Relaxed crystal structures

KFePdF6 (Pnma), relaxed in r2SCAN+U:
{"group": "Pnma", "cell": {"a": 11.618, "b": 5.74, "c": 8.165}, "sites": [["K", "4c", 0.3756, 0.25, 0.2316], ["Fe", "4c", 0.1195, 0.25, -0.0032], ["Pd", "4c", 0.6304, 0.25, 0.0035], ["F", "4a", 0, 0, 0], ["F", "4b", 0, 0, 0.5], ["F", "8d", 0.2349, 0.0117, -0.0055], ["F", "4c", 0.1212, 0.25, 0.2312], ["F", "4c", 0.1189, 0.25, 0.7623]]}

KFePdF6 (P42/mmc), relaxed in r2SCAN+U:
{"group": "P4_2/mmc", "cell": {"a": 5.774, "c": 8.21}, "sites": [["K", "2c", 0, 0.5, 0], ["Fe", "2e", 0, 0, 0.25], ["Pd", "2f", 0.5, 0.5, 0.25], ["F", "2a", 0, 0, 0], ["F", "2b", 0.5, 0.5, 0], ["F", "8n", 0.2335, 0.2335, 0.25]]}

KFePdF6 (Pmma), relaxed in r2SCAN+U:
{"group": "Pmma", "cell": {"a": 5.845, "b": 4.089, "c": 11.339}, "sites": [["K", "2f", 0.25, 0.5, 0.374], ["Fe", "2e", 0.25, 0, 0.1118], ["Pd", "2e", 0.25, 0, 0.6381], ["F", "2a", 0, 0, 0], ["F", "2c", 0, 0, 0.5], ["F", "4i", 0.4675, 0, 0.2376], ["F", "2f", 0.25, 0.5, 0.1158], ["F", "2f", 0.25, 0.5, 0.6249]]}

KFePdF6 (Pmma), relaxed in HSE06:
{"group": "Pmma", "cell": {"a": 5.867, "b": 4.1, "c": 11.384}, "sites": [["K", "2f", 0.25, 0.5, 0.3741], ["Fe", "2e", 0.25, 0, 0.1108], ["Pd", "2e", 0.25, 0, 0.6391], ["F", "2a", 0, 0, 0], ["F", "2c", 0, 0, 0.5], ["F", "4i", 0.4668, 0, 0.2354], ["F", "2f", 0.25, 0.5, 0.1137], ["F", "2f", 0.25, 0.5, 0.6266]]}

AgFePdF6 (Pmma), relaxed in r2SCAN+U:
{"group": "Pmma", "cell": {"a": 5.892, "b": 4.056, "c": 11.093}, "sites": [["Ag", "2f", 0.25, 0.5, 0.382], ["Fe", "2e", 0.25, 0, 0.1136], ["Pd", "2e", 0.25, 0, 0.6372], ["F", "2a", 0, 0, 0], ["F", "2c", 0, 0, 0.5], ["F", "4i", 0.4629, 0, 0.2429], ["F", "2f", 0.25, 0.5, 0.1182], ["F", "2f", 0.25, 0.5, 0.6147]]}

KFePdF6 (Imma), relaxed in r2SCAN+U:
{"group": "Imma", "cell": {"a": 7.236, "b": 7.577, "c": 10.54}, "sites": [["K", "4e", 0, 0.25, 0.6103], ["Fe", "4a", 0, 0, 0], ["Pd", "4c", 0.25, 0.25, 0.25], ["F", "4e", 0, 0.25, 0.9597], ["F", "4e", 0, 0.25, 0.3583], ["F", "16j", 0.1897, 0.0278, 0.1259]]}

KFePdF6 (Pmmm), relaxed in r2SCAN+U:
{"group": "Pmmm", "cell": {"a": 5.794, "b": 4.082, "c": 17.127}, "sites": [["K", "2t", 0.5, 0.5, 0.3239], ["K", "1g", 0, 0.5, 0.5], ["Fe", "1a", 0, 0, 0], ["Fe", "2s", 0.5, 0, 0.1499], ["Pd", "2q", 0, 0, 0.3168], ["Pd", "1d", 0.5, 0, 0.5], ["F", "4w", 0.2453, 0, 0.0766], ["F", "4w", 0.282, 0, 0.2335], ["F", "4w", 0.2495, 0, 0.4088], ["F", "1e", 0, 0.5, 0], ["F", "2t", 0.5, 0.5, 0.1522], ["F", "2r", 0, 0.5, 0.3265], ["F", "1h", 0.5, 0.5, 0.5]]}

KFePdF6 (Pmna), relaxed in r2SCANh:
{"group": "Pmna", "cell": {"a": 8.094, "b": 11.256, "c": 5.874}, "sites": [["K", "4h", 0, 0.126, 0.2475], ["Fe", "4g", 0.25, 0.3889, 0.25], ["Pd", "4g", 0.25, 0.8613, 0.25], ["F", "4e", 0.2263, 0, 0], ["F", "4f", 0.2456, 0.5, 0], ["F", "4h", 0, 0.1257, 0.6911], ["F", "4h", 0, 0.3863, 0.2639], ["F", "8i", 0.2366, 0.2633, 0.0337]]}
